Relaxed surfaces of BiVO4 (Pbcn)

Miller indices refer to the conventional cell with roughly a = 5.0 Å, b = 12.0 Å, c = 5.3 Å. A slab's termination, or an adsorbate's site, needn't be the most stable one. Unless it was free, the lattice is the bulk crystal's, which may come from another functional.

A (111) slab (12 Bi, 48 O and 12 V atoms), relaxed in r2SCAN:
72
Lattice="7.306 0 0 3.4524 12.5243 0 0 0 25.9817" pbc="T T F"
O 3.925 2.337 7.622
O 5.875 10.559 8.159
O 7.467 5.865 8.38
O 7.586 8.543 8.819
O 6.382 1.443 8.939
V 4.126 3.042 9.043
O 4.468 8.358 8.998
V 6.01 9.253 9.123
Bi 7.682 3.456 9.201
O 2.92 4.249 9.212
Bi 9.658 9.419 9.254
O 5.597 4.014 9.393
O 8.307 11.672 9.604
V 7.802 6.53 9.82
O 2.177 7.243 9.871
O 3.656 11.621 9.892
V 6.214 0.172 10.008
Bi 4.216 6.186 10.019
Bi 6.163 12.25 10.016
O 3.857 1.801 10.323
O 6.312 7.164 10.61
O 0.963 1.86 10.739
O 6.136 10.032 10.687
O 8.014 5.057 10.757
O 9.564 9.581 11.423
O 5.995 0.634 11.735
O 3.975 7.467 11.933
O 4.136 4.713 11.985
O 2.953 0.209 12.236
V 0.686 2.115 12.431
Bi 4.311 2.024 12.471
O 8.285 7.378 12.517
V 2.496 8.24 12.475
O 6.755 3.236 12.611
Bi 6.17 8.419 12.554
O 2.044 2.975 12.924
O 4.861 10.612 13.058
Bi 8.041 5.167 13.427
O 7.456 10.351 13.371
V 4.408 5.347 13.507
O 5.926 6.209 13.465
Bi 9.9 11.563 13.511
V 6.219 11.472 13.551
O 0.499 0.853 13.745
O 2.93 6.12 14.049
O 2.769 8.873 13.996
O 4.763 0.428 14.246
O 4.647 4.006 14.559
O 6.197 8.53 15.225
O 5.942 11.727 15.243
O 8.075 3.554 15.295
O 7.899 6.423 15.372
O 10.354 11.786 15.659
V 4.544 0.89 15.974
Bi 0.742 1.336 15.966
Bi 2.689 7.4 15.963
O 3.249 1.966 16.089
O 4.728 6.344 16.11
V 6.409 7.056 16.162
O 5.904 1.915 16.378
O 8.614 9.573 16.588
Bi 4.552 4.168 16.727
O 3.985 9.338 16.769
Bi 6.529 10.13 16.781
V 8.201 4.334 16.859
V 10.085 10.545 16.938
O 2.437 5.229 16.984
O 7.829 12.144 17.043
O 6.625 5.043 17.162
O 6.744 7.721 17.601
O 1.03 3.027 17.822
O 10.286 11.25 18.359

A (101) slab (12 Bi, 48 O and 12 V atoms), relaxed in r2SCAN:
72
Lattice="7.306 0 0 0 11.9814 0 0 0 26.7501" pbc="T T F"
O 2.335 8.096 7.544
O 5.741 11.782 7.729
O 4.881 9.423 8.722
O 0.209 9.66 8.809
O 4.126 6.485 8.896
V 2.514 7.167 8.866
Bi 2.276 10.273 8.936
V 6.057 10.71 8.87
O 1.124 6.097 9.002
Bi 6.06 7.526 8.964
O 0.961 0.191 9.232
O 4.158 3.727 9.35
O 2.451 8.372 10.146
O 6.046 5.568 10.348
O 6.757 2.233 10.428
O 5.779 11.49 10.442
V 0.806 1.171 10.603
V 4.438 4.777 10.554
Bi 4.622 1.616 10.736
Bi 0.824 4.653 10.661
O 2.112 2.2 10.794
O 2.882 11.339 10.878
O 6.051 8.258 11.039
O 2.885 5.55 11.071
O 4.738 3.629 11.843
O 0.581 6.391 12.11
O 0.567 0.3 12.162
O 1.356 9.552 12.343
V 6.329 7.214 12.383
V 2.638 10.625 12.437
Bi 2.669 7.406 12.495
Bi 6.261 10.672 12.474
O 4.853 0.491 12.718
O 4.856 6.339 12.719
O 3.967 9.619 12.681
O 0.744 3.764 13.079
O 6.562 8.218 13.671
O 2.45 5.643 14.031
O 2.453 11.49 14.032
O 3.339 2.362 14.07
Bi 1.045 1.309 14.276
V 4.668 1.356 14.314
Bi 4.637 4.576 14.255
O 5.95 2.429 14.408
V 0.977 4.768 14.367
O 6.725 5.591 14.64
O 6.738 11.681 14.588
O 2.568 8.353 14.907
O 1.255 3.724 15.711
O 4.421 6.432 15.679
O 4.423 0.642 15.873
O 5.194 9.782 15.956
Bi 2.684 10.366 16.014
Bi 6.482 7.329 16.089
V 6.5 10.811 16.147
V 2.868 7.204 16.196
O 1.527 0.491 16.308
O 0.549 9.748 16.322
O 1.26 6.413 16.402
O 4.855 3.61 16.604
O 3.148 8.254 17.4
O 6.345 11.791 17.518
O 6.182 5.884 17.748
Bi 5.03 1.708 17.814
Bi 1.246 4.455 17.786
V 1.249 1.271 17.88
O 7.097 2.321 17.941
V 4.792 4.814 17.884
O 3.18 5.496 17.854
O 2.425 2.558 18.028
O 1.565 0.2 19.021
O 4.971 3.886 19.206

A (112) slab (20 Bi, 80 O and 20 V atoms), relaxed in r2SCAN:
120
Lattice="11.3599 0 0 4.4408 12.2089 0 0 0 27.2316" pbc="T T F"
O 2.578 5.028 7.305
O 0.815 0.999 7.813
O 6.183 1.182 7.925
O 15.12 10.898 7.884
O 8.615 9.408 8.288
Bi 4.955 8.844 8.448
Bi 2.536 2.85 8.476
O 12.563 7.029 8.618
V 2.508 5.919 8.688
V 4.786 11.906 8.717
O 4.612 3.156 8.905
O 4.029 6.71 8.918
O 6.717 7.533 8.948
O 6.051 10.716 9.132
V 5.955 2.038 9.25
V 8.275 8.242 9.374
O 9.65 4.526 9.51
O 9.701 7.242 9.63
O 7.184 3.213 9.768
O 2.253 4.539 9.84
Bi 6.058 5.229 10.025
Bi 8.401 11.282 9.986
O 7.836 0.646 10.108
O 2.394 1.253 10.077
O 10.877 0.254 10.238
O 10.549 10.566 10.226
Bi 11.653 7.992 10.334
O 4.049 9.097 10.399
O 5.222 1.021 10.52
Bi 9.435 2.147 10.549
O 8.076 9.16 10.83
V 9.506 5.365 10.877
V 11.723 11.52 11.031
O 7.818 6.051 11.062
O 13.695 6.938 11.198
O 11.832 2.831 11.283
O 11.167 6.057 11.307
O 12.998 10.474 11.338
V 3.826 7.791 11.539
V 1.663 1.685 11.61
O 5.318 6.889 11.573
O 5.271 4.116 11.84
O 9.391 4.076 12.034
Bi 15.125 11.188 12.074
O 8.077 11.905 12.143
Bi 12.942 4.951 12.159
O 9.398 0.853 12.374
O 2.846 2.535 12.458
O 6.109 9.931 12.525
O 11.082 12.019 12.608
O 1.019 0.462 12.704
Bi 5.027 1.534 12.708
Bi 7.236 7.672 12.814
O 10.888 8.623 12.781
O 3.652 8.553 12.989
V 7.22 10.862 13.332
O 7.457 2.477 13.394
V 5.061 4.844 13.386
O 3.561 5.732 13.407
O 9.223 6.54 13.437
O 6.578 5.669 13.795
O 12.239 6.477 13.824
V 10.739 7.365 13.845
O 8.344 9.732 13.838
V 8.581 1.347 13.9
O 12.149 3.656 14.242
Bi 8.565 4.536 14.418
O 4.913 3.586 14.451
Bi 10.773 10.675 14.524
O 14.782 11.747 14.528
O 4.718 0.19 14.624
O 9.692 2.278 14.707
O 12.954 9.673 14.774
O 6.403 11.355 14.858
O 7.723 0.304 15.088
Bi 2.859 7.258 15.073
Bi 0.676 1.021 15.157
O 6.41 8.133 15.197
O 10.529 8.093 15.392
V 14.138 10.523 15.622
V 11.975 4.418 15.692
O 10.482 5.32 15.659
O 2.802 1.735 15.894
O 4.633 6.152 15.924
O 3.969 9.378 15.949
O 2.105 5.271 16.033
V 4.078 0.689 16.201
O 7.982 6.158 16.17
O 7.724 3.049 16.402
V 6.294 6.844 16.355
Bi 6.366 10.061 16.683
O 10.579 11.188 16.712
O 11.751 3.112 16.833
Bi 4.147 4.217 16.897
O 5.252 1.643 17.005
O 4.924 11.955 16.993
O 7.965 11.563 17.123
Bi 7.4 0.927 17.245
Bi 9.743 6.98 17.207
O 13.406 10.956 17.155
O 13.547 7.67 17.392
O 8.616 8.996 17.463
O 6.1 4.967 17.601
O 6.151 7.683 17.721
V 7.526 3.967 17.858
V 9.846 10.171 17.982
O 9.75 1.493 18.099
O 9.083 4.676 18.284
O 11.771 5.499 18.314
O 11.188 9.053 18.326
V 11.015 0.302 18.514
V 13.292 6.29 18.544
O 3.238 5.18 18.614
Bi 10.846 3.365 18.783
Bi 13.264 9.359 18.755
O 7.186 2.8 18.943
O 0.68 1.311 19.348
O 9.617 11.027 19.307
O 14.986 11.21 19.419
O 13.223 7.181 19.927

A (110) slab (12 Bi, 48 O and 12 V atoms), relaxed in r2SCAN:
72
Lattice="5.306 0 0 0 12.9915 0 0 0 27.3915" pbc="T T F"
O 0.351 5.654 7.452
O 2.302 12.15 7.452
Bi 1.404 3.301 7.661
Bi 1.249 9.796 7.661
O 0.558 1.244 7.885
O 2.095 7.739 7.885
O 3.194 2.118 8.094
O 4.765 8.614 8.094
V 1.378 6.315 8.535
V 1.275 12.811 8.535
O 2.492 4.972 8.765
O 0.161 11.468 8.765
O 0.048 3.416 9.363
O 2.605 9.912 9.363
V 4.125 2.174 9.533
V 3.834 8.67 9.533
O 2.194 0.068 10.062
O 0.459 6.564 10.062
O 4.87 0.777 10.359
O 3.089 7.273 10.359
O 3.09 2.807 10.661
O 4.869 9.303 10.661
Bi 4.039 5.262 10.822
Bi 3.92 11.758 10.822
Bi 1.342 1.229 11.909
Bi 1.311 7.725 11.909
O 0.295 3.701 12.153
O 2.358 10.196 12.153
O 2.218 5.67 12.379
O 0.435 12.166 12.379
O 4.852 6.43 12.653
O 3.107 12.925 12.653
V 1.38 4.344 13.231
V 1.273 10.84 13.231
O 2.482 3.109 13.497
O 0.171 9.605 13.497
O 5.135 1.445 13.895
O 2.824 7.941 13.895
V 4.033 0.21 14.16
V 3.926 6.706 14.16
O 0.454 4.62 14.739
O 2.199 11.116 14.739
O 3.088 5.38 15.013
O 4.871 11.876 15.013
O 2.948 0.853 15.238
O 5.011 7.349 15.238
Bi 3.995 3.325 15.483
Bi 3.964 9.821 15.483
Bi 1.267 5.788 16.569
Bi 1.386 12.283 16.569
O 0.437 1.747 16.731
O 2.216 8.243 16.731
O 2.217 3.777 17.032
O 0.436 10.273 17.032
O 4.847 4.486 17.329
O 3.112 10.982 17.329
V 1.472 2.38 17.859
V 1.181 8.876 17.859
O 2.701 1.138 18.029
O 5.258 7.634 18.029
O 2.814 6.078 18.627
O 5.146 12.574 18.627
V 3.928 4.735 18.856
V 4.031 11.231 18.856
O 0.541 2.436 19.298
O 2.112 8.932 19.298
O 3.211 3.311 19.506
O 4.748 9.806 19.506
Bi 4.057 1.253 19.73
Bi 3.902 7.749 19.73
O 4.955 5.396 19.939
O 3.004 11.892 19.939

A (111) slab (12 Bi, 48 O and 12 V atoms), relaxed in r2SCAN:
72
Lattice="7.306 0 0 3.4524 12.5243 0 0 0 24.4061" pbc="T T F"
O 7.007 0.091 7.198
O 9.706 9.492 7.438
O 1.251 2.559 7.516
O 3.725 4.644 7.762
O 5.811 2.521 7.901
V 7.306 1.605 7.985
O 4.056 7.398 8.021
O 2.977 0.268 8.055
O 8.275 7.248 8.233
V 2.531 8.144 8.406
Bi 6.111 8.358 8.398
O 4.847 10.542 8.648
Bi 3.877 2.267 8.679
Bi 10.015 11.252 8.857
O 5.979 6.157 8.963
O 7.484 10.437 9.031
V 4.259 5.444 9.071
V 6.207 11.531 9.142
Bi 8.022 5.296 9.219
O 0.314 1.001 9.595
O 2.768 6.052 9.856
O 2.704 8.828 9.94
O 4.812 0.655 9.973
O 4.637 4.092 10.097
O 6.037 8.531 10.558
O 5.854 12.013 10.808
O 7.745 6.387 11.094
O 8.039 3.602 11.25
O 10.277 11.757 11.576
Bi 0.863 0.969 11.707
V 4.622 0.98 11.665
O 3.375 2.147 11.75
O 4.783 6.377 11.717
V 6.29 7.222 11.651
Bi 2.695 7.424 11.882
O 5.962 1.896 12.148
O 8.65 9.566 12.258
Bi 4.611 4.038 12.524
O 2.523 5.085 12.689
O 3.931 9.315 12.656
Bi 6.443 10.493 12.699
V 9.99 10.482 12.741
V 8.322 4.24 12.755
O 7.787 12.23 12.83
O 6.573 7.861 13.156
O 6.867 5.075 13.312
O 4.904 11.973 13.598
O 1.269 2.932 13.848
O 2.669 7.37 14.309
O 9.8 10.807 14.433
O 4.602 2.634 14.467
O 4.538 5.41 14.55
O 6.992 10.461 14.811
Bi 6.59 6.166 15.187
V 3.047 6.018 15.335
V 4.551 12.455 15.264
O 7.127 1.025 15.376
O 8.633 5.305 15.443
Bi 4.597 0.21 15.549
Bi 3.429 9.195 15.727
O 2.459 0.92 15.758
Bi 1.195 3.104 16.008
V 4.775 3.318 16
O 6.337 4.214 16.173
O 3.25 4.064 16.386
V 7.306 9.857 16.422
O 4.329 11.194 16.351
O 8.801 8.941 16.505
O 3.581 6.818 16.644
O 6.055 8.903 16.89
O 4.906 1.97 16.968
O 7.605 11.372 17.208

A (011) slab (12 Bi, 48 O and 12 V atoms), relaxed in r2SCAN:
72
Lattice="5.0223 0 0 0 13.1038 0 0 0 30.3845" pbc="T T F"
O 1.44 9.833 7.144
Bi 0.093 11.441 7.583
O 3.053 7.67 7.735
V 2.487 9.073 8.314
O 3.26 13.047 8.308
O 3.892 10.172 8.709
O 1.199 11.57 9.369
O 0.851 4.642 9.564
O 1.697 8.63 9.77
V 2.547 12.729 9.764
Bi 2.384 6.256 9.942
O 4.432 2.328 10.249
O 1.817 0.962 10.437
V 4.981 3.805 10.755
O 4.197 7.659 10.914
O 3.842 12.25 10.877
Bi 5.012 10.202 11.06
O 3.557 4.809 11.212
O 1.332 6.18 11.855
Bi 0.08 0.831 11.986
O 1.227 11.797 12.111
O 0.826 3.421 12.193
V 5.006 7.253 12.328
O 3.285 10.051 12.654
O 0.682 8.694 12.842
O 3.284 2.254 13.218
Bi 2.472 4.617 13.286
V 2.525 11.421 13.277
O 3.804 6.731 13.461
O 3.806 12.556 13.687
O 1.28 0.551 14.17
V 2.549 1.706 14.635
O 1.302 6.364 14.594
O 1.806 10.919 14.699
Bi 2.548 8.288 14.773
O 1.803 3.094 15.198
O 4.314 4.532 15.187
Bi 0.037 12.442 15.611
V 0.038 5.92 15.749
O 4.317 9.811 15.685
O 3.813 1.262 15.79
O 3.791 7.076 16.214
O 1.295 8.174 16.698
O 1.293 0.896 16.923
Bi 4.983 3.01 17.099
V 0.014 9.309 17.107
O 0.773 5.373 17.166
O 3.193 12.036 17.543
O 0.774 10.679 17.73
V 2.495 0.373 18.057
O 3.337 4.205 18.191
O 3.738 8.933 18.273
Bi 2.591 6.795 18.399
O 3.844 1.447 18.529
O 1.046 2.817 19.172
Bi 2.501 10.528 19.325
O 1.331 8.48 19.508
O 1.685 13.07 19.47
V 2.47 3.821 19.63
O 4.328 6.664 19.948
O 1.921 5.299 20.136
Bi 4.895 1.37 20.443
V 0.036 8.001 20.621
O 4.208 12.1 20.615
O 3.363 2.984 20.821
O 3.71 9.16 21.016
O 1.38 10.558 21.676
O 0.749 7.683 22.077
V 4.998 11.657 22.071
O 0.542 13.06 22.649
Bi 2.604 9.289 22.801
O 3.951 10.897 23.24
